Y2TlP3 (P-6m2)

This crystal was derived from Y2InAs3 (P-6m2; itself a randomly generated crystal) by replacing As by P, then replacing In by Tl.

Method
We optimised the atoms and lattice with plane-wave PBEsol in VASP, keeping the symmetry. For comparison we relaxed it with the machine-learned potential PET-OMAD-S.

Computing times, on virtual CPUs of a shared server
Method | k-points | One run
PBEsol (VASP) | 11×11×4 | not given
r2SCAN (GPAW) | 11×11×4 | 6 min on 2 CPUs
PET-OMAD-S | n/a | under 1 s on 1 CPU
One run is the wall time to compute the 6-atom cell from scratch, at fixed geometry with those k-points, plus any analysis of its bands, orbitals and charges, which differs between methods.

A machine-learned potential finds that this structure, once disturbed, distorts and gains at least 54 meV per atom. The density of states is a broadened average over interpolated bands, and can be 20% or more from the value at the Fermi level itself. The formation energy's elemental references include orthorhombic P.

Properties
Formation energy (eV/atom): PBEsol gives −0.782, PET-OMAD-S gives −0.800
Volume per atom (Å³): PBEsol gives 22.64, PET-OMAD-S gives 22.71
Density of states at E_F (states/eV per atom): PBEsol gives 0.28

It has no band gap in PBEsol, and the states at the Fermi level are mainly P p and Y d.

Stability
At 0 K, PET-OMAD-S finds it unstable against strain.

Structure
The crystal is hexagonal (P-6m2). Its primitive cell in extended XYZ format, in Å:
6
Lattice="3.9434 0 0 -1.9717 3.4151 0 0 0 10.0859" pbc="T T T"
P 0 2.277 6.766
P 0 2.277 3.32
P 0 0 0
Y 1.972 1.138 8.353
Y 1.972 1.138 1.733
Tl 1.972 1.138 5.043